Relaxed structures from a DFT study of C on Ge's site next to interstitial H in Ge (Fd-3m)

They can include metastable forms and reference structures, such as a clean host or a free molecule. Learned potentials proposed many of the starting structures, and made any amorphous part.

A periodic cell (CGe215H, net moment 1 μB), relaxed in HSE06:
217
Lattice="-16.9712 0.0001 0 -0.0001 16.9732 0 0 0 -16.9735" pbc="T T T"
Ge -16.267 0.71 -16.257
Ge -10.609 0.705 -16.265
Ge -4.95 0.694 -16.274
Ge -13.444 3.537 -16.267
Ge -7.783 3.532 -16.272
Ge -2.125 3.504 -16.299
Ge -16.27 6.375 -16.251
Ge -10.621 6.366 -16.274
Ge -4.961 6.354 -16.285
Ge -7.81 9.191 -16.299
Ge -2.125 9.191 -16.26
Ge -10.605 12.02 -16.257
Ge -4.94 12.017 -16.251
Ge -7.778 14.843 -16.267
Ge -13.436 14.852 -16.258
Ge -13.47 9.198 -16.229
Ge -16.271 12.016 -16.246
Ge -2.118 14.817 -16.229
Ge -12.032 2.116 -14.854
Ge -6.373 2.104 -14.861
Ge -9.211 4.942 -14.861
Ge -3.557 4.901 -14.902
Ge -6.413 7.758 -14.902
Ge -9.198 16.255 -14.854
Ge -0.71 2.129 -14.847
Ge -14.852 4.956 -14.848
Ge -12.025 7.783 -14.849
Ge -0.719 7.786 -14.83
Ge -14.912 10.597 -14.787
Ge -9.186 10.606 -14.847
Ge -3.529 10.596 -14.83
Ge -12.028 13.429 -14.846
Ge -6.359 13.435 -14.848
Ge -0.719 13.375 -14.788
Ge -14.858 16.26 -14.846
Ge -3.533 16.262 -14.849
Ge -2.137 6.301 -13.502
Ge -5.013 9.179 -13.501
Ge -13.444 0.705 -13.432
Ge -7.786 0.694 -13.438
Ge -2.12 0.707 -13.435
Ge -10.621 3.529 -13.438
Ge -4.961 3.518 -13.449
Ge -16.27 3.552 -13.428
Ge -13.435 6.369 -13.435
Ge -7.797 6.354 -13.449
Ge -10.607 9.196 -13.435
Ge -13.446 12.016 -13.427
Ge -7.763 12.017 -13.428
Ge -16.271 14.842 -13.427
Ge -10.61 14.843 -13.432
Ge -4.947 14.852 -13.435
Ge -16.351 9.197 -13.323
Ge -2.118 11.936 -13.323
Ge -3.741 7.574 -12.229
Ge -14.855 2.131 -12.022
Ge -9.217 2.097 -12.029
Ge -3.537 2.122 -12.025
Ge -6.413 4.902 -12.045
Ge -12.025 4.955 -12.021
Ge -0.719 4.973 -12.017
Ge -14.846 7.784 -12.019
Ge -9.192 7.778 -12.025
Ge -12.019 10.61 -12.017
Ge -6.342 10.596 -12.017
Ge -14.857 13.43 -12.014
Ge -9.184 13.432 -12.022
Ge -3.531 13.441 -12.019
Ge -12.033 16.255 -12.021
Ge -6.36 16.262 -12.021
Ge -0.706 16.268 -12.017
Ge -0.792 10.523 -11.731
H -2.49 8.825 -10.977
Ge -16.263 0.714 -10.606
Ge -10.622 0.693 -10.604
Ge -4.947 0.707 -10.608
Ge -7.81 3.504 -10.613
Ge -2.125 3.543 -10.613
Ge -13.47 3.574 -10.606
Ge -5.013 6.302 -10.624
Ge -10.607 6.368 -10.608
Ge -16.351 6.48 -10.606
Ge -13.436 9.203 -10.6
Ge -7.772 9.191 -10.613
Ge -4.835 11.936 -10.606
Ge -16.249 12.038 -10.559
Ge -10.6 12.023 -10.606
Ge -13.442 14.845 -10.599
Ge -7.741 14.817 -10.606
Ge -2.112 14.851 -10.6
C -1.851 9.464 -10.339
Ge -0.792 8.071 -9.28
Ge -3.243 10.523 -9.28
Ge -12.032 2.146 -9.2
Ge -6.358 2.129 -9.197
Ge -0.708 2.131 -9.196
Ge -14.912 5.016 -9.206
Ge -9.186 4.957 -9.197
Ge -3.528 4.973 -9.207
Ge -12.019 7.786 -9.193
Ge -6.342 7.787 -9.207
Ge -14.813 10.639 -9.165
Ge -9.183 10.607 -9.196
Ge -12.004 13.448 -9.19
Ge -6.299 13.375 -9.206
Ge -0.677 13.474 -9.165
Ge -14.839 16.283 -9.19
Ge -9.169 16.255 -9.2
Ge -3.529 16.268 -9.193
Ge -2.118 6.48 -7.867
Ge -4.835 9.197 -7.867
Ge -13.428 0.725 -7.777
Ge -7.769 0.709 -7.783
Ge -2.118 0.714 -7.78
Ge -10.605 3.546 -7.783
Ge -16.271 3.557 -7.787
Ge -4.94 3.552 -7.786
Ge -13.446 6.376 -7.787
Ge -7.763 6.375 -7.786
Ge -16.249 9.244 -7.765
Ge -10.6 9.197 -7.78
Ge -13.403 12.045 -7.758
Ge -7.758 12.016 -7.787
Ge -2.071 12.038 -7.765
Ge -4.939 14.841 -7.787
Ge -16.242 14.884 -7.758
Ge -10.59 14.859 -7.777
Ge -14.853 2.139 -6.369
Ge -9.192 2.122 -6.374
Ge -3.534 2.131 -6.371
Ge -12.028 4.958 -6.374
Ge -6.359 4.955 -6.368
Ge -0.719 5.016 -6.428
Ge -14.857 7.789 -6.374
Ge -9.183 7.781 -6.371
Ge -3.531 7.784 -6.362
Ge -12.004 10.613 -6.355
Ge -6.299 10.597 -6.428
Ge -9.176 13.434 -6.369
Ge -3.526 13.43 -6.373
Ge -14.836 13.451 -6.352
Ge -12.014 16.274 -6.365
Ge -6.357 16.259 -6.374
Ge -0.703 16.283 -6.355
Ge -0.677 10.639 -6.329
Ge -10.602 0.712 -4.95
Ge -4.944 0.705 -4.96
Ge -13.436 3.545 -4.952
Ge -7.778 3.537 -4.96
Ge -2.118 3.574 -4.986
Ge -16.271 6.376 -4.962
Ge -10.61 6.371 -4.96
Ge -4.947 6.368 -4.951
Ge -13.442 9.204 -4.958
Ge -7.741 9.197 -4.986
Ge -2.112 9.203 -4.952
Ge -4.939 12.016 -4.962
Ge -2.112 14.845 -4.958
Ge -7.77 14.852 -4.951
Ge -16.261 0.725 -4.944
Ge -16.242 12.045 -4.919
Ge -10.59 12.026 -4.944
Ge -13.425 14.862 -4.941
Ge -12.023 2.125 -3.538
Ge -6.366 2.116 -3.548
Ge -0.712 2.146 -3.548
Ge -9.198 4.949 -3.548
Ge -14.858 4.958 -3.544
Ge -3.533 4.955 -3.541
Ge -12.033 7.783 -3.549
Ge -6.36 7.783 -3.541
Ge -0.706 7.786 -3.535
Ge -14.839 10.613 -3.52
Ge -9.169 10.604 -3.548
Ge -3.529 10.61 -3.535
Ge -12.014 13.438 -3.529
Ge -6.357 13.429 -3.544
Ge -0.703 13.448 -3.52
Ge -14.849 16.274 -3.529
Ge -9.19 16.265 -3.538
Ge -3.533 16.255 -3.549
Ge -13.434 0.712 -2.118
Ge -7.777 0.705 -2.125
Ge -2.116 0.693 -2.137
Ge -16.267 3.546 -2.121
Ge -10.609 3.538 -2.125
Ge -4.95 3.529 -2.136
Ge -13.444 6.371 -2.125
Ge -7.786 6.365 -2.136
Ge -2.12 6.368 -2.122
Ge -16.264 9.197 -2.116
Ge -10.622 9.199 -2.137
Ge -4.947 9.196 -2.122
Ge -13.428 12.026 -2.105
Ge -7.769 12.02 -2.121
Ge -2.118 12.023 -2.116
Ge -4.944 14.843 -2.125
Ge -16.261 14.859 -2.105
Ge -10.602 14.853 -2.118
Ge -14.857 2.123 -0.707
Ge -9.197 2.118 -0.712
Ge -3.541 2.097 -0.733
Ge -12.032 4.949 -0.714
Ge -6.373 4.942 -0.726
Ge -0.71 4.957 -0.701
Ge -14.855 7.781 -0.699
Ge -9.217 7.774 -0.733
Ge -3.537 7.778 -0.708
Ge -12.032 10.604 -0.684
Ge -6.358 10.606 -0.701
Ge -0.709 10.607 -0.699
Ge -14.853 13.434 -0.691
Ge -9.192 13.43 -0.707
Ge -3.534 13.432 -0.699
Ge -12.023 16.265 -0.705
Ge -6.366 16.255 -0.714
Ge -0.712 16.255 -0.684

A periodic cell (CGe215H, charge -1), relaxed in HSE06:
217
Lattice="-16.9712 0.0001 0 -0.0001 16.9732 0 0 0 -16.9735" pbc="T T T"
Ge -2.023 9.292 -16.509
Ge -16.454 11.833 -16.455
Ge -16.262 0.698 -16.264
Ge -10.603 0.711 -16.264
Ge -4.938 0.693 -16.266
Ge -13.44 3.542 -16.267
Ge -7.782 3.533 -16.268
Ge -2.119 3.537 -16.271
Ge -4.972 6.343 -16.27
Ge -16.267 6.367 -16.269
Ge -10.621 6.377 -16.266
Ge -7.778 9.196 -16.271
Ge -10.617 12.025 -16.264
Ge -4.948 12.02 -16.269
Ge -7.773 14.847 -16.267
Ge -13.43 14.857 -16.254
Ge -13.473 9.243 -16.23
Ge -2.073 14.814 -16.23
Ge -12.015 2.133 -14.852
Ge -6.353 2.121 -14.859
Ge -0.704 2.12 -14.856
Ge -14.851 4.957 -14.853
Ge -9.193 4.962 -14.859
Ge -3.528 4.961 -14.859
Ge -12.039 7.798 -14.861
Ge -6.354 7.787 -14.859
Ge -0.681 7.88 -14.944
Ge -9.194 10.611 -14.856
Ge -3.435 10.634 -14.944
Ge -14.888 10.732 -14.89
Ge -6.358 13.436 -14.853
Ge -0.584 13.399 -14.89
Ge -3.517 16.248 -14.861
Ge -9.181 16.272 -14.852
Ge -12.012 13.451 -14.838
Ge -14.836 16.275 -14.838
Ge -2.106 6.436 -13.506
Ge -16.228 9.242 -13.475
Ge -4.879 9.209 -13.506
Ge -2.073 12.059 -13.475
Ge -13.429 0.723 -13.431
Ge -7.767 0.713 -13.437
Ge -2.115 0.7 -13.44
Ge -16.265 3.541 -13.442
Ge -10.602 3.547 -13.437
Ge -4.939 3.54 -13.442
Ge -13.437 6.375 -13.439
Ge -7.774 6.376 -13.442
Ge -10.614 9.2 -13.44
Ge -13.43 12.035 -13.432
Ge -7.773 12.022 -13.442
Ge -4.94 14.85 -13.439
Ge -16.252 14.857 -13.432
Ge -10.591 14.858 -13.431
Ge -0.711 4.988 -12.062
Ge -6.327 10.605 -12.062
Ge -14.85 2.133 -12.017
Ge -9.19 2.125 -12.024
Ge -3.529 2.119 -12.029
Ge -12.022 4.96 -12.024
Ge -6.364 4.951 -12.033
Ge -14.859 7.798 -12.041
Ge -9.195 7.786 -12.029
Ge -3.525 7.791 -12.041
Ge -12.02 10.62 -12.022
Ge -0.702 10.613 -12.045
Ge -9.181 13.437 -12.017
Ge -3.517 13.428 -12.041
Ge -14.836 13.451 -12.014
Ge -12.017 16.27 -12.019
Ge -6.355 16.265 -12.024
Ge -0.695 16.267 -12.022
Ge -16.262 0.711 -10.604
Ge -10.604 0.711 -10.605
Ge -4.942 0.707 -10.608
Ge -13.435 3.547 -10.603
Ge -7.776 3.539 -10.61
Ge -2.115 3.55 -10.63
Ge -16.264 6.377 -10.622
Ge -10.607 6.373 -10.608
Ge -4.946 6.369 -10.627
Ge -13.439 9.2 -10.615
Ge -7.765 9.201 -10.63
Ge -2.112 9.203 -10.621
Ge -16.262 12.025 -10.618
Ge -10.603 12.025 -10.604
Ge -4.938 12.022 -10.622
Ge -2.115 14.848 -10.615
Ge -13.429 14.858 -10.593
Ge -7.767 14.852 -10.603
Ge -12.023 2.125 -9.191
Ge -6.363 2.119 -9.197
Ge -0.709 2.121 -9.195
Ge -3.537 4.949 -9.208
Ge -14.857 4.961 -9.194
Ge -9.195 4.952 -9.197
Ge -12.028 7.786 -9.196
Ge -6.366 7.778 -9.208
Ge -0.708 7.783 -9.2
Ge -14.854 10.611 -9.196
Ge -9.194 10.606 -9.195
Ge -3.532 10.607 -9.2
Ge -12.015 13.437 -9.182
Ge -6.353 13.43 -9.194
Ge -0.704 13.433 -9.196
Ge -14.85 16.272 -9.182
Ge -9.19 16.265 -9.191
Ge -3.529 16.259 -9.196
Ge -13.435 0.713 -7.768
Ge -7.776 0.705 -7.777
Ge -2.115 0.685 -7.766
Ge -16.265 3.533 -7.783
Ge -10.609 3.539 -7.777
Ge -4.948 3.532 -7.784
Ge -13.44 6.376 -7.776
Ge -7.783 6.367 -7.784
Ge -2.125 6.361 -7.792
Ge -16.269 9.196 -7.779
Ge -10.629 9.2 -7.766
Ge -4.954 9.19 -7.792
Ge -13.44 12.022 -7.774
Ge -7.782 12.021 -7.783
Ge -2.119 12.018 -7.779
Ge -16.265 14.847 -7.774
Ge -4.939 14.847 -7.776
Ge -10.602 14.852 -7.768
Ge -14.857 2.121 -6.354
Ge -9.195 2.119 -6.364
Ge -3.537 2.107 -6.367
Ge -6.369 4.945 -6.37
Ge -0.719 4.938 -6.378
Ge -12.031 4.951 -6.364
Ge -14.857 7.787 -6.355
Ge -9.207 7.778 -6.367
Ge -3.545 7.77 -6.38
Ge -6.377 10.596 -6.378
Ge -0.717 10.599 -6.358
Ge -14.851 13.436 -6.359
Ge -9.193 13.43 -6.354
Ge -3.528 13.43 -6.355
Ge -12.022 16.265 -6.356
Ge -6.364 16.256 -6.364
Ge -12.061 10.605 -6.328
Ge -0.711 16.226 -6.328
Ge -2.125 3.523 -4.954
Ge -16.268 6.343 -4.973
Ge -4.957 6.358 -4.957
Ge -7.791 9.19 -4.954
Ge -2.14 9.175 -4.956
Ge -4.972 12.019 -4.973
Ge -16.264 0.693 -4.939
Ge -10.607 0.707 -4.942
Ge -4.946 0.688 -4.946
Ge -13.44 3.54 -4.939
Ge -7.783 3.532 -4.948
Ge -10.626 6.369 -4.946
Ge -13.504 9.209 -4.88
Ge -16.267 12.02 -4.949
Ge -10.621 12.022 -4.939
Ge -13.438 14.85 -4.941
Ge -7.775 14.847 -4.939
Ge -2.106 14.783 -4.88
Ge -0.695 7.752 -3.563
Ge -3.563 10.621 -3.563
Ge -12.028 2.119 -3.53
Ge -6.366 2.107 -3.538
Ge -0.708 2.115 -3.533
Ge -9.207 4.949 -3.538
Ge -3.545 4.936 -3.545
Ge -14.857 4.961 -3.529
Ge -12.04 7.791 -3.525
Ge -6.379 7.771 -3.545
Ge -9.199 10.607 -3.533
Ge -12.039 13.428 -3.518
Ge -6.354 13.43 -3.529
Ge -14.859 16.248 -3.518
Ge -3.525 16.248 -3.525
Ge -9.195 16.259 -3.53
Ge -14.942 10.634 -3.435
Ge -0.681 13.345 -3.435
Ge -13.439 0.7 -2.115
Ge -7.765 0.686 -2.115
Ge -2.112 0.695 -2.113
Ge -16.268 3.537 -2.119
Ge -10.629 3.55 -2.115
Ge -4.954 3.523 -2.125
Ge -13.504 6.436 -2.106
Ge -7.791 6.361 -2.125
Ge -2.14 6.36 -2.141
Ge -10.619 9.203 -2.113
Ge -4.955 9.175 -2.141
Ge -7.778 12.018 -2.119
Ge -13.473 12.059 -2.073
Ge -16.228 14.814 -2.073
Ge -10.614 14.849 -2.115
Ge -4.879 14.783 -2.106
Ge -16.507 9.291 -2.024
Ge -2.024 11.78 -2.024
H -1.942 9.373 -1.943
C -1.306 10.009 -1.306
Ge -14.854 2.12 -0.704
Ge -9.194 2.121 -0.709
Ge -3.532 2.115 -0.708
Ge -6.377 4.938 -0.719
Ge -12.061 4.988 -0.711
Ge -0.717 4.958 -0.717
Ge -9.199 7.783 -0.708
Ge -3.562 7.753 -0.695
Ge -14.942 7.88 -0.681
Ge -12.043 10.614 -0.702
Ge -6.357 10.599 -0.717
Ge -3.435 13.345 -0.681
Ge -9.194 13.433 -0.704
Ge -6.327 16.226 -0.711
Ge -0.702 16.244 -0.702
Ge -12.02 16.267 -0.695
Ge -14.889 13.398 -0.584

A periodic cell (CGe215H, net moment 1 μB), relaxed in HSE06:
217
Lattice="-16.9712 0.0001 0 -0.0001 16.9732 0 0 0 -16.9735" pbc="T T T"
Ge -2.022 9.293 -16.487
Ge -16.265 0.707 -16.267
Ge -10.603 0.711 -16.265
Ge -4.946 0.699 -16.27
Ge -13.439 3.54 -16.269
Ge -7.782 3.533 -16.27
Ge -2.122 3.537 -16.272
Ge -4.969 6.346 -16.268
Ge -16.266 6.36 -16.268
Ge -10.616 6.369 -16.27
Ge -13.447 9.207 -16.257
Ge -7.778 9.193 -16.272
Ge -16.252 12.035 -16.254
Ge -10.607 12.022 -16.267
Ge -4.955 12.021 -16.268
Ge -7.775 14.848 -16.269
Ge -2.108 14.84 -16.257
Ge -13.421 14.866 -16.247
Ge -12.018 2.13 -14.854
Ge -6.359 2.121 -14.859
Ge -0.708 2.123 -14.855
Ge -14.851 4.951 -14.853
Ge -9.193 4.955 -14.859
Ge -3.533 4.955 -14.859
Ge -12.028 7.782 -14.855
Ge -6.359 7.782 -14.859
Ge -0.69 7.86 -14.939
Ge -9.192 10.607 -14.855
Ge -3.455 10.625 -14.939
Ge -6.364 13.436 -14.853
Ge -9.185 16.269 -14.854
Ge -3.533 16.259 -14.855
Ge -14.84 10.631 -14.842
Ge -12.009 13.443 -14.846
Ge -0.684 13.447 -14.842
Ge -14.844 16.278 -14.846
Ge -2.114 6.424 -13.499
Ge -4.891 9.201 -13.499
Ge -13.43 0.719 -13.432
Ge -7.772 0.711 -13.438
Ge -2.12 0.705 -13.441
Ge -16.267 3.54 -13.441
Ge -10.604 3.542 -13.438
Ge -4.944 3.537 -13.442
Ge -13.437 6.367 -13.439
Ge -7.777 6.371 -13.442
Ge -16.255 9.207 -13.449
Ge -10.61 9.195 -13.441
Ge -13.421 12.042 -13.423
Ge -7.775 12.02 -13.441
Ge -2.108 12.032 -13.449
Ge -4.948 14.85 -13.439
Ge -16.245 14.866 -13.423
Ge -10.595 14.857 -13.432
Ge -0.713 4.982 -12.06
Ge -6.332 10.603 -12.06
Ge -14.852 2.13 -12.019
Ge -9.192 2.123 -12.025
Ge -3.534 2.121 -12.027
Ge -6.366 4.949 -12.031
Ge -12.022 4.954 -12.023
Ge -14.853 7.782 -12.03
Ge -9.194 7.781 -12.027
Ge -3.529 7.786 -12.04
Ge -12.016 10.608 -12.018
Ge -0.705 10.611 -12.031
Ge -14.844 13.443 -12.011
Ge -9.185 13.434 -12.019
Ge -3.533 13.434 -12.03
Ge -12.019 16.268 -12.021
Ge -6.36 16.266 -12.023
Ge -0.707 16.271 -12.018
Ge -16.262 0.711 -10.605
Ge -10.605 0.709 -10.607
Ge -4.946 0.707 -10.609
Ge -13.436 3.542 -10.605
Ge -7.778 3.537 -10.61
Ge -2.118 3.549 -10.628
Ge -16.268 6.369 -10.617
Ge -10.607 6.369 -10.609
Ge -4.948 6.366 -10.625
Ge -13.439 9.195 -10.611
Ge -7.766 9.197 -10.628
Ge -2.119 9.196 -10.616
Ge -16.265 12.022 -10.609
Ge -10.603 12.024 -10.605
Ge -4.946 12.019 -10.617
Ge -2.12 14.848 -10.611
Ge -13.43 14.857 -10.596
Ge -7.772 14.851 -10.605
Ge -12.023 2.123 -9.193
Ge -6.365 2.119 -9.196
Ge -0.713 2.121 -9.195
Ge -9.195 4.95 -9.196
Ge -3.539 4.95 -9.205
Ge -14.857 4.955 -9.195
Ge -12.026 7.781 -9.195
Ge -6.365 7.776 -9.205
Ge -0.709 7.78 -9.199
Ge -14.853 10.607 -9.193
Ge -9.194 10.603 -9.195
Ge -3.535 10.606 -9.199
Ge -12.018 13.435 -9.186
Ge -6.359 13.43 -9.195
Ge -0.708 13.434 -9.193
Ge -14.852 16.27 -9.186
Ge -9.192 16.264 -9.193
Ge -3.534 16.262 -9.195
Ge -13.436 0.711 -7.773
Ge -7.778 0.705 -7.779
Ge -2.118 0.688 -7.767
Ge -16.267 3.533 -7.783
Ge -10.609 3.537 -7.779
Ge -4.949 3.532 -7.784
Ge -13.44 6.371 -7.778
Ge -7.783 6.365 -7.784
Ge -2.126 6.362 -7.788
Ge -16.27 9.193 -7.779
Ge -10.626 9.197 -7.767
Ge -4.952 9.189 -7.788
Ge -13.439 12.02 -7.776
Ge -7.782 12.019 -7.783
Ge -2.122 12.017 -7.779
Ge -16.267 14.848 -7.776
Ge -4.944 14.847 -7.778
Ge -10.604 14.851 -7.773
Ge -14.857 2.121 -6.36
Ge -9.195 2.119 -6.366
Ge -3.539 2.11 -6.366
Ge -12.03 4.949 -6.367
Ge -6.369 4.945 -6.37
Ge -0.719 4.94 -6.375
Ge -14.857 7.782 -6.36
Ge -9.204 7.776 -6.366
Ge -3.543 7.772 -6.373
Ge -6.374 10.596 -6.375
Ge -0.717 10.599 -6.36
Ge -14.851 13.436 -6.365
Ge -9.193 13.43 -6.36
Ge -3.533 13.43 -6.36
Ge -12.022 16.266 -6.361
Ge -6.366 16.257 -6.367
Ge -12.058 10.603 -6.333
Ge -0.713 16.229 -6.333
Ge -7.783 3.532 -4.95
Ge -2.126 3.527 -4.953
Ge -16.266 6.346 -4.97
Ge -4.956 6.359 -4.957
Ge -7.787 9.189 -4.953
Ge -16.266 12.021 -4.956
Ge -4.969 12.021 -4.97
Ge -16.268 0.699 -4.947
Ge -10.607 0.707 -4.947
Ge -4.948 0.691 -4.949
Ge -13.44 3.537 -4.945
Ge -10.623 6.366 -4.949
Ge -13.497 9.201 -4.892
Ge -2.135 9.181 -4.949
Ge -10.616 12.019 -4.947
Ge -13.437 14.85 -4.949
Ge -7.777 14.847 -4.945
Ge -2.115 14.79 -4.892
Ge -0.69 7.76 -3.556
Ge -3.555 10.625 -3.556
Ge -12.025 2.121 -3.535
Ge -6.365 2.11 -3.539
Ge -0.709 2.117 -3.536
Ge -9.204 4.95 -3.539
Ge -3.543 4.943 -3.543
Ge -14.857 4.955 -3.534
Ge -12.038 7.786 -3.53
Ge -6.372 7.773 -3.543
Ge -14.937 10.625 -3.456
Ge -9.197 10.606 -3.536
Ge -0.69 13.35 -3.456
Ge -12.028 13.434 -3.533
Ge -6.359 13.43 -3.534
Ge -3.529 16.249 -3.53
Ge -14.853 16.259 -3.533
Ge -9.194 16.262 -3.535
Ge -13.439 0.705 -2.12
Ge -7.765 0.688 -2.119
Ge -2.119 0.7 -2.12
Ge -16.27 3.537 -2.122
Ge -10.626 3.549 -2.119
Ge -4.952 3.527 -2.127
Ge -13.497 6.424 -2.115
Ge -7.787 6.362 -2.127
Ge -2.134 6.366 -2.135
Ge -10.614 9.196 -2.12
Ge -4.948 9.181 -2.135
Ge -13.447 12.032 -2.109
Ge -7.778 12.017 -2.122
Ge -16.255 14.84 -2.109
Ge -10.61 14.848 -2.12
Ge -4.891 14.79 -2.115
Ge -16.485 9.293 -2.023
Ge -2.022 11.802 -2.022
H -1.885 9.431 -1.885
C -1.249 10.066 -1.25
Ge -14.853 2.123 -0.708
Ge -9.194 2.121 -0.713
Ge -3.535 2.117 -0.71
Ge -6.374 4.94 -0.72
Ge -12.058 4.982 -0.713
Ge -0.717 4.956 -0.717
Ge -9.197 7.78 -0.71
Ge -3.555 7.76 -0.69
Ge -14.937 7.86 -0.69
Ge -12.029 10.611 -0.705
Ge -6.359 10.599 -0.717
Ge -3.455 13.35 -0.69
Ge -14.84 13.447 -0.684
Ge -9.192 13.434 -0.708
Ge -6.332 16.229 -0.713
Ge -12.017 16.271 -0.707
Ge -0.705 16.258 -0.705
